Relaxed crystal structures

MgCN2 (Cmcm), relaxed in r2SCAN+rVV10:
{"group": "Cmcm", "cell": {"a": 3.188, "b": 9.633, "c": 20.83}, "sites": [["Mg", "4a", 0, 0, 0], ["Mg", "8f", 0, 0.4555, 0.1326], ["C", "8f", 0, 0.7226, 0.0669], ["C", "4c", 0, 0.009, 0.25], ["N", "8f", 0, 0.5982, 0.0545], ["N", "8f", 0, 0.8463, 0.079], ["N", "8f", 0, 0.0081, 0.1913]]}

Mg2BN2F (R-3m), relaxed in r2SCAN+rVV10:
{"group": "R-3m", "cell": {"a": 3.406, "c": 23.224}, "sites": [["B", "3a", 0, 0, 0], ["F", "3b", 0, 0, 0.5], ["N", "6c", 0, 0, 0.0576], ["Mg", "6c", 0, 0, 0.4196]]}

Mg2Be(CN2)3 (Pc), relaxed in r2SCAN+rVV10:
{"group": "Pc", "cell": {"a": 13.818, "b": 3.125, "c": 5.761, "beta": 101.88}, "sites": [["Mg", "2a", 0, 0.2546, 0], ["N", "2a", 0.0856, 0.7497, 0.8794], ["C", "2a", 0.1722, 0.8569, 0.9104], ["N", "2a", 0.2576, 0.9837, 0.9416], ["Be", "2a", 0.3271, 0.9706, 0.7264], ["N", "2a", 0.3942, 0.4768, 0.7593], ["C", "2a", 0.4814, 0.3757, 0.7949], ["N", "2a", 0.568, 0.261, 0.8318], ["Mg", "2a", 0.6518, 0.2398, 0.2005], ["N", "2a", 0.7368, 0.7486, 0.0765], ["C", "2a", 0.8267, 0.7494, 0.1007], ["N", "2a", 0.9168, 0.7499, 0.1251]]}

MgCN2 (P63/mmc), relaxed in r2SCAN+rVV10:
{"group": "P6_3/mmc", "cell": {"a": 3.247, "c": 9.418}, "sites": [["Mg", "2a", 0, 0, 0], ["C", "2c", "1/3", "2/3", 0.25], ["N", "4f", "1/3", "2/3", 0.1201]]}

Mg4(BN2)(CN2)2F (P21/m), relaxed in r2SCAN+rVV10:
{"group": "P2_1/m", "cell": {"a": 5.784, "b": 3.337, "c": 17.139, "beta": 90.14}, "sites": [["F", "2e", 0.2297, 0.25, 0.0016], ["Mg", "2e", 0.2583, 0.25, 0.1098], ["Mg", "2e", 0.7467, 0.75, 0.1076], ["N", "2e", 0.5878, 0.25, 0.1455], ["B", "2e", 0.5871, 0.25, 0.2251], ["N", "2e", 0.5848, 0.25, 0.3013], ["N", "2e", 0.0853, 0.75, 0.1513], ["C", "2e", 0.0796, 0.75, 0.2249], ["N", "2e", 0.0736, 0.75, 0.2946], ["Mg", "2e", 0.8985, 0.25, 0.367], ["Mg", "2e", 0.4295, 0.75, 0.3613], ["N", "2e", 0.24, 0.25, 0.4243], ["C", "2e", 0.2442, 0.25, 0.4958], ["N", "2e", 0.2487, 0.25, 0.5673]]}

MgCN2 (Pnnm), relaxed in r2SCAN+rVV10:
{"group": "Pnnm", "cell": {"a": 4.706, "b": 5.446, "c": 3.231}, "sites": [["Mg", "2a", 0, 0, 0], ["C", "2c", 0, 0.5, 0], ["N", "4g", 0.2154, 0.6262, 0]]}
